Relaxed structures from a DFT study of these cases:
- tris(dimethylamino)silane adsorbed on bare Ru(0001)
- the reaction SiH(NMe2)3 → Si(NMe2)3* + H* (SiH(NMe2)3 = tris(dimethylamino)silane) on bare Ru(0001)

They can include metastable forms and reference structures, such as a clean host or a free molecule. Learned potentials proposed many of the starting structures, and made any amorphous part.

A slab (C6H19N3Ru64Si), relaxed in r2SCAN+rVV10 with the first 32 atoms held:
93
Lattice="10.788 0 0 -5.394 9.3427 0 0 0 27.5" pbc="T T F"
Ru 0 1.557 6
Ru 2.697 1.557 6
Ru 5.394 1.557 6
Ru 8.091 1.557 6
Ru -1.348 3.893 6
Ru 1.348 3.893 6
Ru 4.045 3.893 6
Ru 6.743 3.893 6
Ru -2.697 6.228 6
Ru 0 6.228 6
Ru 2.697 6.228 6
Ru 5.394 6.228 6
Ru -4.045 8.564 6
Ru -1.348 8.564 6
Ru 1.348 8.564 6
Ru 4.045 8.564 6
Ru 1.348 0.779 8.126
Ru 4.045 0.779 8.126
Ru 6.743 0.779 8.126
Ru 9.44 0.779 8.126
Ru 0 3.114 8.126
Ru 2.697 3.114 8.126
Ru 5.394 3.114 8.126
Ru 8.091 3.114 8.126
Ru -1.348 5.45 8.126
Ru 1.348 5.45 8.126
Ru 4.045 5.45 8.126
Ru 6.743 5.45 8.126
Ru -2.697 7.786 8.126
Ru 0 7.786 8.126
Ru 2.697 7.786 8.126
Ru 5.394 7.786 8.126
Ru 5.39 1.555 10.248
Ru 8.093 1.555 10.246
Ru 2.694 6.225 10.242
Ru -1.349 8.568 10.25
Ru 1.346 8.565 10.244
Ru 4.047 8.568 10.242
Ru 0.007 1.559 10.26
Ru 2.687 1.562 10.272
Ru -1.35 3.894 10.252
Ru 1.349 3.884 10.263
Ru 4.034 3.892 10.255
Ru 6.742 3.893 10.255
Ru -2.698 6.231 10.254
Ru 0.002 6.228 10.25
Ru 5.389 6.231 10.258
Ru -4.049 8.575 10.258
Ru 4.083 0.753 12.278
Ru 6.746 0.77 12.299
Ru 9.409 0.777 12.288
Ru -0.018 3.133 12.299
Ru 5.423 3.122 12.289
Ru 8.08 3.11 12.29
Ru -1.347 5.457 12.297
Ru 1.325 5.467 12.292
Ru 4.058 5.486 12.288
Ru 6.745 5.451 12.299
Ru -2.692 7.76 12.292
Ru 0.008 7.788 12.301
Ru 2.69 7.792 12.294
Ru 5.374 7.76 12.29
Ru 1.343 0.773 12.412
Ru 2.707 3.123 12.409
H -0.919 2.819 14.5
H 5.062 3.424 14.582
H -3.188 8 14.642
N 1.385 0.606 14.733
N 2.96 3.18 14.694
H 3.577 5.203 14.747
H 4.538 1.736 14.784
H 5.351 8.401 14.845
H -1.976 9.28 14.833
H 10.044 0.681 14.902
H 1.822 4.972 14.908
C 4.331 2.765 15.082
C -2.973 8.96 15.138
C 0.094 0.071 15.241
H -0.867 4.423 15.236
C 2.797 4.571 15.193
C -0.825 3.348 15.458
Si 1.753 2.157 15.551
N 0.392 2.979 16.147
H -1.706 3.083 16.059
H 4.482 2.867 16.166
H -2.989 8.794 16.223
H 0.092 0.027 16.34
H 2.91 4.613 16.287
H 2.485 1.77 16.787
H 0.507 4.728 17.336
C 0.482 3.635 17.444
H 1.376 3.322 17.983
H -0.393 3.379 18.052

A slab (C6H19N3Ru64Si), relaxed in r2SCAN+rVV10 with the first 32 atoms held:
93
Lattice="10.788 0 0 -5.394 9.3427 0 0 0 27.5" pbc="T T F"
Ru 0 1.557 6
Ru 2.697 1.557 6
Ru 5.394 1.557 6
Ru 8.091 1.557 6
Ru -1.348 3.893 6
Ru 1.348 3.893 6
Ru 4.045 3.893 6
Ru 6.743 3.893 6
Ru -2.697 6.228 6
Ru 0 6.228 6
Ru 2.697 6.228 6
Ru 5.394 6.228 6
Ru -4.045 8.564 6
Ru -1.348 8.564 6
Ru 1.348 8.564 6
Ru 4.045 8.564 6
Ru 1.348 0.779 8.126
Ru 4.045 0.779 8.126
Ru 6.743 0.779 8.126
Ru 9.44 0.779 8.126
Ru 0 3.114 8.126
Ru 2.697 3.114 8.126
Ru 5.394 3.114 8.126
Ru 8.091 3.114 8.126
Ru -1.348 5.45 8.126
Ru 1.348 5.45 8.126
Ru 4.045 5.45 8.126
Ru 6.743 5.45 8.126
Ru -2.697 7.786 8.126
Ru 0 7.786 8.126
Ru 2.697 7.786 8.126
Ru 5.394 7.786 8.126
Ru 2.694 1.557 10.247
Ru 1.347 3.893 10.242
Ru 6.736 3.887 10.249
Ru -2.695 6.227 10.232
Ru -0.005 6.236 10.24
Ru 2.699 6.234 10.244
Ru 5.393 6.237 10.249
Ru -1.354 8.566 10.236
Ru 0 1.555 10.254
Ru 5.396 1.563 10.25
Ru 8.092 1.557 10.255
Ru -1.349 3.896 10.252
Ru 4.039 3.899 10.251
Ru -4.043 8.565 10.268
Ru 1.347 8.565 10.258
Ru 4.045 8.566 10.258
Ru 4.072 0.776 12.284
Ru 6.741 0.785 12.299
Ru 9.404 0.8 12.288
Ru 2.698 3.149 12.282
Ru 5.396 3.119 12.286
Ru 8.085 3.1 12.298
Ru -0.024 3.153 12.284
Ru -1.317 5.433 12.318
Ru 4.03 5.441 12.288
Ru 6.733 5.404 12.297
Ru 1.34 5.456 12.299
Ru 0.006 7.791 12.298
Ru 2.66 7.78 12.292
Ru 1.352 0.849 12.387
Ru -2.706 7.813 12.413
Ru 5.345 7.764 12.387
H -2.624 6.303 13.355
Si -3.695 8.451 14.46
N 1.494 0.929 14.603
N 5.432 7.677 14.624
H 3.631 0.956 14.705
H 2.844 2.551 14.79
H 6.442 5.801 14.797
H 3.958 9.206 14.791
H -0.552 1.465 14.851
H 4.668 5.722 14.872
H -1.091 7.336 14.961
C 2.762 1.499 15.099
H 0.6 2.755 15.116
H 3.388 7.576 15.078
C 5.548 6.308 15.168
C 4.231 8.259 15.246
C 0.423 1.684 15.274
N -2.852 7.975 15.895
C -1.478 7.532 15.963
H 2.8 1.447 16.195
H 5.603 6.339 16.263
H 4.361 8.389 16.328
H 0.417 1.485 16.354
H -0.832 8.289 16.435
H -1.391 6.606 16.547
H -4.435 8.603 17.13
C -3.407 8.243 17.204
H -2.826 9.004 17.748
H -3.415 7.337 17.827

A slab (C6H19N3Ru64Si), relaxed in r2SCAN+rVV10 with the first 32 atoms held:
93
Lattice="10.788 0 0 -5.394 9.3427 0 0 0 27.5" pbc="T T F"
Ru 0 1.557 6
Ru 2.697 1.557 6
Ru 5.394 1.557 6
Ru 8.091 1.557 6
Ru -1.348 3.893 6
Ru 1.348 3.893 6
Ru 4.045 3.893 6
Ru 6.743 3.893 6
Ru -2.697 6.228 6
Ru 0 6.228 6
Ru 2.697 6.228 6
Ru 5.394 6.228 6
Ru -4.045 8.564 6
Ru -1.348 8.564 6
Ru 1.348 8.564 6
Ru 4.045 8.564 6
Ru 1.348 0.779 8.126
Ru 4.045 0.779 8.126
Ru 6.743 0.779 8.126
Ru 9.44 0.779 8.126
Ru 0 3.114 8.126
Ru 2.697 3.114 8.126
Ru 5.394 3.114 8.126
Ru 8.091 3.114 8.126
Ru -1.348 5.45 8.126
Ru 1.348 5.45 8.126
Ru 4.045 5.45 8.126
Ru 6.743 5.45 8.126
Ru -2.697 7.786 8.126
Ru 0 7.786 8.126
Ru 2.697 7.786 8.126
Ru 5.394 7.786 8.126
Ru 5.393 1.559 10.244
Ru 1.344 3.894 10.249
Ru 6.733 3.894 10.249
Ru -2.7 6.234 10.24
Ru 2.699 6.238 10.246
Ru -4.044 8.559 10.249
Ru -1.35 8.564 10.241
Ru 1.349 8.566 10.246
Ru 0.001 1.567 10.253
Ru 2.692 1.569 10.256
Ru 8.099 1.556 10.257
Ru -1.346 3.892 10.251
Ru 4.044 3.889 10.256
Ru -0.005 6.224 10.262
Ru 5.39 6.229 10.262
Ru 4.04 8.567 10.257
Ru 1.355 0.759 12.315
Ru 4.071 0.786 12.289
Ru 6.732 0.756 12.292
Ru 9.418 0.771 12.299
Ru 2.721 3.104 12.299
Ru 5.362 3.112 12.297
Ru 8.064 3.112 12.318
Ru 4.064 5.448 12.295
Ru -1.385 5.504 12.307
Ru 1.378 5.483 12.33
Ru 6.725 5.47 12.294
Ru -2.673 7.751 12.288
Ru -0.016 7.812 12.299
Ru 2.7 7.812 12.297
Ru 5.38 7.763 12.297
Ru 0.011 3.069 12.472
H -0.097 4.61 13.318
H 1.134 0.005 14.133
H 7.827 3.589 14.213
H 2.048 5.395 14.271
H 2.368 1.174 14.829
H 8.226 1.884 14.772
Si 0.105 2.912 14.943
C 1.491 0.577 15.075
C 8.163 2.922 15.098
H 0.498 5.823 15.101
C 1.448 5.315 15.25
H 4.266 9.271 15.32
H 3.325 3.315 15.431
H -1.809 5.488 15.516
N 0.437 1.336 15.654
N -1.421 3.401 15.68
N 1.307 3.967 15.688
H -3.588 9.085 15.713
H 7.305 3.023 15.774
H 2.056 5.901 15.947
C 10.153 0.484 16.14
C 2.557 3.436 16.215
C -1.598 4.714 16.276
H 9.409 1.078 16.665
H 2.383 2.476 16.695
H -0.71 4.996 16.838
H 5.169 9.085 16.834
H 2.958 4.127 16.962
H -2.45 4.691 16.963

A slab (C6H19N3Ru64Si), relaxed in r2SCAN+rVV10 with the first 32 atoms held:
93
Lattice="10.788 0 0 -5.394 9.3427 0 0 0 27.5" pbc="T T F"
Ru 0 1.557 6
Ru 2.697 1.557 6
Ru 5.394 1.557 6
Ru 8.091 1.557 6
Ru -1.348 3.893 6
Ru 1.348 3.893 6
Ru 4.045 3.893 6
Ru 6.743 3.893 6
Ru -2.697 6.228 6
Ru 0 6.228 6
Ru 2.697 6.228 6
Ru 5.394 6.228 6
Ru -4.045 8.564 6
Ru -1.348 8.564 6
Ru 1.348 8.564 6
Ru 4.045 8.564 6
Ru 1.348 0.779 8.126
Ru 4.045 0.779 8.126
Ru 6.743 0.779 8.126
Ru 9.44 0.779 8.126
Ru 0 3.114 8.126
Ru 2.697 3.114 8.126
Ru 5.394 3.114 8.126
Ru 8.091 3.114 8.126
Ru -1.348 5.45 8.126
Ru 1.348 5.45 8.126
Ru 4.045 5.45 8.126
Ru 6.743 5.45 8.126
Ru -2.697 7.786 8.126
Ru 0 7.786 8.126
Ru 2.697 7.786 8.126
Ru 5.394 7.786 8.126
Ru 2.692 1.558 10.247
Ru 8.096 1.554 10.25
Ru -1.352 3.899 10.232
Ru 1.345 3.891 10.235
Ru 4.049 3.897 10.25
Ru 6.733 3.894 10.249
Ru 0.002 6.224 10.24
Ru -1.352 8.567 10.243
Ru 1.352 8.567 10.244
Ru 0 1.562 10.269
Ru 5.395 1.553 10.252
Ru -2.696 6.231 10.252
Ru 2.694 6.231 10.257
Ru 5.392 6.232 10.255
Ru -4.05 8.571 10.254
Ru 4.045 8.566 10.257
Ru 4.073 0.768 12.282
Ru 6.722 0.778 12.288
Ru 2.704 3.146 12.284
Ru 5.396 3.121 12.286
Ru 8.044 3.133 12.299
Ru -1.351 5.493 12.318
Ru 1.352 5.458 12.298
Ru 4.049 5.453 12.299
Ru 6.725 5.456 12.3
Ru 5.393 7.749 12.288
Ru -2.682 7.753 12.285
Ru -0.003 7.782 12.299
Ru 2.67 7.762 12.292
Ru 1.407 0.756 12.388
Ru 9.395 0.75 12.386
Ru 0.014 3.101 12.412
H -1.253 3.927 13.357
Si 0.066 1.926 14.46
N 1.553 0.855 14.604
N 9.368 0.854 14.622
H 2.617 2.711 14.686
H 3.628 1.247 14.793
H 8.224 2.65 14.81
H 4.595 8.165 14.77
H 7.288 1.139 14.866
H -4.363 8.151 14.871
H 0.384 4.742 14.967
C 2.668 1.692 15.092
H -2.678 8.538 15.138
H 2.894 8.456 15.064
C 8.229 1.618 15.17
C 3.9 8.86 15.233
C -3.701 8.901 15.288
N 0.059 2.893 15.896
C 0.347 4.308 15.968
H 2.637 1.765 16.187
H 8.279 1.64 16.267
H 4.08 8.901 16.315
H -3.88 9.004 16.367
H 1.314 4.499 16.458
H -0.428 4.838 16.539
H -0.174 1.204 17.128
C 0.013 2.276 17.204
H 0.957 2.412 17.754
H -0.786 2.711 17.822

A slab (C6H19N3Ru64Si), relaxed in r2SCAN+rVV10 with the first 32 atoms held:
93
Lattice="10.788 0 0 -5.394 9.3427 0 0 0 27.5" pbc="T T F"
Ru 0 1.557 6
Ru 2.697 1.557 6
Ru 5.394 1.557 6
Ru 8.091 1.557 6
Ru -1.348 3.893 6
Ru 1.348 3.893 6
Ru 4.045 3.893 6
Ru 6.743 3.893 6
Ru -2.697 6.228 6
Ru 0 6.228 6
Ru 2.697 6.228 6
Ru 5.394 6.228 6
Ru -4.045 8.564 6
Ru -1.348 8.564 6
Ru 1.348 8.564 6
Ru 4.045 8.564 6
Ru 1.348 0.779 8.126
Ru 4.045 0.779 8.126
Ru 6.743 0.779 8.126
Ru 9.44 0.779 8.126
Ru 0 3.114 8.126
Ru 2.697 3.114 8.126
Ru 5.394 3.114 8.126
Ru 8.091 3.114 8.126
Ru -1.348 5.45 8.126
Ru 1.348 5.45 8.126
Ru 4.045 5.45 8.126
Ru 6.743 5.45 8.126
Ru -2.697 7.786 8.126
Ru 0 7.786 8.126
Ru 2.697 7.786 8.126
Ru 5.394 7.786 8.126
Ru 5.397 1.556 10.25
Ru -1.354 3.892 10.245
Ru 6.743 3.891 10.24
Ru -2.698 6.229 10.24
Ru -0.001 6.231 10.24
Ru 5.392 6.235 10.245
Ru -4.05 8.565 10.24
Ru -1.345 8.563 10.246
Ru 8.089 1.544 10.271
Ru -0.006 1.556 10.25
Ru 2.696 1.554 10.257
Ru 1.341 3.896 10.256
Ru 4.047 3.897 10.257
Ru 2.694 6.235 10.25
Ru 1.359 8.573 10.271
Ru 4.031 8.572 10.27
Ru 1.381 0.788 12.281
Ru 4.017 0.779 12.289
Ru 0.008 3.137 12.288
Ru 2.693 3.116 12.299
Ru 5.366 3.144 12.282
Ru 8.097 3.159 12.277
Ru 1.335 5.417 12.281
Ru 4.056 5.432 12.288
Ru -1.361 5.456 12.293
Ru 6.746 5.458 12.294
Ru -2.699 7.778 12.294
Ru -0.045 7.774 12.278
Ru 5.423 7.758 12.277
Ru 6.696 0.814 12.411
Ru 9.485 0.802 12.411
Ru 2.685 7.735 12.412
N 9.689 0.79 14.631
N 6.603 0.998 14.631
H 7.507 2.939 14.591
H 0.437 7.374 14.587
N 2.57 7.563 14.631
H 5.523 8.379 14.592
Si 8.086 0.002 14.894
H -1.529 2.877 14.857
H 4.592 6.893 14.86
H -0.384 8.925 14.854
H 0.959 0.529 14.96
H 5.799 2.909 14.959
H 1.316 5.911 14.961
H 4.588 1.251 15.141
H 0.128 2.409 15.14
C 6.744 2.383 15.135
H 3.359 5.691 15.14
C 1.299 6.993 15.134
C -5.364 9.318 15.136
C 5.371 0.503 15.297
C -0.911 2.104 15.298
C 3.614 6.743 15.3
H 6.969 2.39 16.211
H 1.177 7.188 16.209
H 5.317 9.12 16.212
H 8.086 0.003 16.415
H 5.54 0.373 16.375
H -1.106 2.022 16.376
H 3.637 6.952 16.378

A slab (C6H19N3Ru64Si), relaxed in r2SCAN+rVV10 with the first 32 atoms held:
93
Lattice="10.788 0 0 -5.394 9.3427 0 0 0 27.5" pbc="T T F"
Ru 0 1.557 6
Ru 2.697 1.557 6
Ru 5.394 1.557 6
Ru 8.091 1.557 6
Ru -1.348 3.893 6
Ru 1.348 3.893 6
Ru 4.045 3.893 6
Ru 6.743 3.893 6
Ru -2.697 6.228 6
Ru 0 6.228 6
Ru 2.697 6.228 6
Ru 5.394 6.228 6
Ru -4.045 8.564 6
Ru -1.348 8.564 6
Ru 1.348 8.564 6
Ru 4.045 8.564 6
Ru 1.348 0.779 8.126
Ru 4.045 0.779 8.126
Ru 6.743 0.779 8.126
Ru 9.44 0.779 8.126
Ru 0 3.114 8.126
Ru 2.697 3.114 8.126
Ru 5.394 3.114 8.126
Ru 8.091 3.114 8.126
Ru -1.348 5.45 8.126
Ru 1.348 5.45 8.126
Ru 4.045 5.45 8.126
Ru 6.743 5.45 8.126
Ru -2.697 7.786 8.126
Ru 0 7.786 8.126
Ru 2.697 7.786 8.126
Ru 5.394 7.786 8.126
Ru -0.001 6.23 10.249
Ru 2.694 6.23 10.249
Ru 1.346 8.565 10.249
Ru -0.006 1.561 10.253
Ru 2.699 1.56 10.253
Ru 5.389 1.555 10.258
Ru 8.087 1.559 10.258
Ru -1.347 3.894 10.258
Ru 1.344 3.892 10.252
Ru 4.045 3.897 10.257
Ru 6.74 3.894 10.256
Ru -2.698 6.228 10.257
Ru 5.389 6.234 10.258
Ru -4.048 8.561 10.253
Ru -1.352 8.569 10.252
Ru 4.048 8.565 10.251
Ru 1.345 0.78 12.342
Ru 4.076 0.784 12.297
Ru 6.719 0.777 12.302
Ru 9.414 0.786 12.312
Ru -0.024 3.144 12.297
Ru 2.709 3.133 12.313
Ru 5.403 3.112 12.303
Ru 8.086 3.128 12.304
Ru -1.338 5.436 12.301
Ru 6.729 5.444 12.303
Ru 1.333 5.463 12.301
Ru 4.049 5.471 12.301
Ru -2.695 7.766 12.313
Ru 0.013 7.793 12.301
Ru 2.689 7.772 12.3
Ru 5.378 7.756 12.296
H 1.337 0.752 14.077
H 3.188 3.214 14.522
H -2.861 7.31 14.538
H 9.101 1.146 14.553
H 1.491 3.459 15.04
H -1.787 8.646 15.056
H 4.348 8.899 15.067
C 9.462 0.548 15.428
C 2.49 3.208 15.399
C -2.511 7.912 15.415
Si 1.351 0.776 15.646
H 4.59 1.572 15.857
H -0.952 3.185 15.871
H 5.812 6.923 15.901
H 8.596 0.441 16.092
N -0.228 1.206 16.099
N 2.514 1.935 16.081
H 2.834 4.018 16.053
H -1.987 7.204 16.068
N -3.618 8.538 16.101
C 3.817 1.608 16.637
C -0.59 2.501 16.652
C 6.236 7.582 16.672
H 3.779 0.644 17.143
H 0.268 2.952 17.148
H 5.424 8.104 17.177
H 4.107 2.371 17.367
H 9.398 2.376 17.389
H 6.754 6.956 17.406

A slab (C6H19N3Ru64Si), relaxed in r2SCAN+rVV10 with the first 32 atoms held:
93
Lattice="10.788 0 0 -5.394 9.3427 0 0 0 27.5" pbc="T T F"
Ru 0 1.557 6
Ru 2.697 1.557 6
Ru 5.394 1.557 6
Ru 8.091 1.557 6
Ru -1.348 3.893 6
Ru 1.348 3.893 6
Ru 4.045 3.893 6
Ru 6.743 3.893 6
Ru -2.697 6.228 6
Ru 0 6.228 6
Ru 2.697 6.228 6
Ru 5.394 6.228 6
Ru -4.045 8.564 6
Ru -1.348 8.564 6
Ru 1.348 8.564 6
Ru 4.045 8.564 6
Ru 1.348 0.779 8.126
Ru 4.045 0.779 8.126
Ru 6.743 0.779 8.126
Ru 9.44 0.779 8.126
Ru 0 3.114 8.126
Ru 2.697 3.114 8.126
Ru 5.394 3.114 8.126
Ru 8.091 3.114 8.126
Ru -1.348 5.45 8.126
Ru 1.348 5.45 8.126
Ru 4.045 5.45 8.126
Ru 6.743 5.45 8.126
Ru -2.697 7.786 8.126
Ru 0 7.786 8.126
Ru 2.697 7.786 8.126
Ru 5.394 7.786 8.126
Ru 2.695 1.561 10.247
Ru 5.393 1.555 10.244
Ru 8.087 1.557 10.242
Ru 4.039 3.891 10.246
Ru -2.705 6.23 10.229
Ru 2.7 6.229 10.249
Ru 5.388 6.229 10.243
Ru 1.346 8.566 10.248
Ru 0.003 1.557 10.251
Ru -1.346 3.893 10.256
Ru 1.339 3.899 10.261
Ru 6.747 3.897 10.254
Ru -0.002 6.222 10.251
Ru -4.044 8.567 10.255
Ru -1.35 8.559 10.254
Ru 4.039 8.571 10.264
Ru 1.364 0.745 12.291
Ru 4.045 0.785 12.298
Ru 6.734 0.785 12.29
Ru 9.432 0.758 12.29
Ru 2.727 3.098 12.28
Ru 5.378 3.105 12.3
Ru 8.039 3.089 12.304
Ru 4.086 5.448 12.285
Ru 6.707 5.456 12.31
Ru -2.695 7.802 12.299
Ru -0.029 7.818 12.296
Ru 2.721 7.811 12.287
Ru 5.394 7.79 12.298
Ru -0.007 3.062 12.38
Ru -1.324 5.454 12.404
Ru 1.395 5.498 12.379
H -2.689 4.75 13.357
Si -0.285 4.908 14.454
N -0.103 3.085 14.614
N 1.384 5.661 14.596
H 0.315 7.513 14.68
H 1.966 2.605 14.756
H 8.557 2.986 14.789
H 2.901 4.187 14.842
H 2.089 7.65 14.79
H 9.405 1.423 14.861
H -2.565 6.593 14.953
H 0.862 1.278 15.055
H 3.399 5.838 15.144
C 1.221 7.044 15.087
C 1.017 2.351 15.222
C -1.335 2.479 15.158
C 2.575 5.127 15.277
N -1.13 5.387 15.887
C -2.204 6.353 15.954
H 1.139 7.054 16.181
H -1.337 2.539 16.254
H 1.077 2.53 16.304
H 2.392 5 16.352
H -1.875 7.29 16.431
H -3.049 5.96 16.535
H 0.2 4.325 17.125
C -0.624 5.037 17.197
H -0.256 5.919 17.744
H -1.408 4.578 17.816
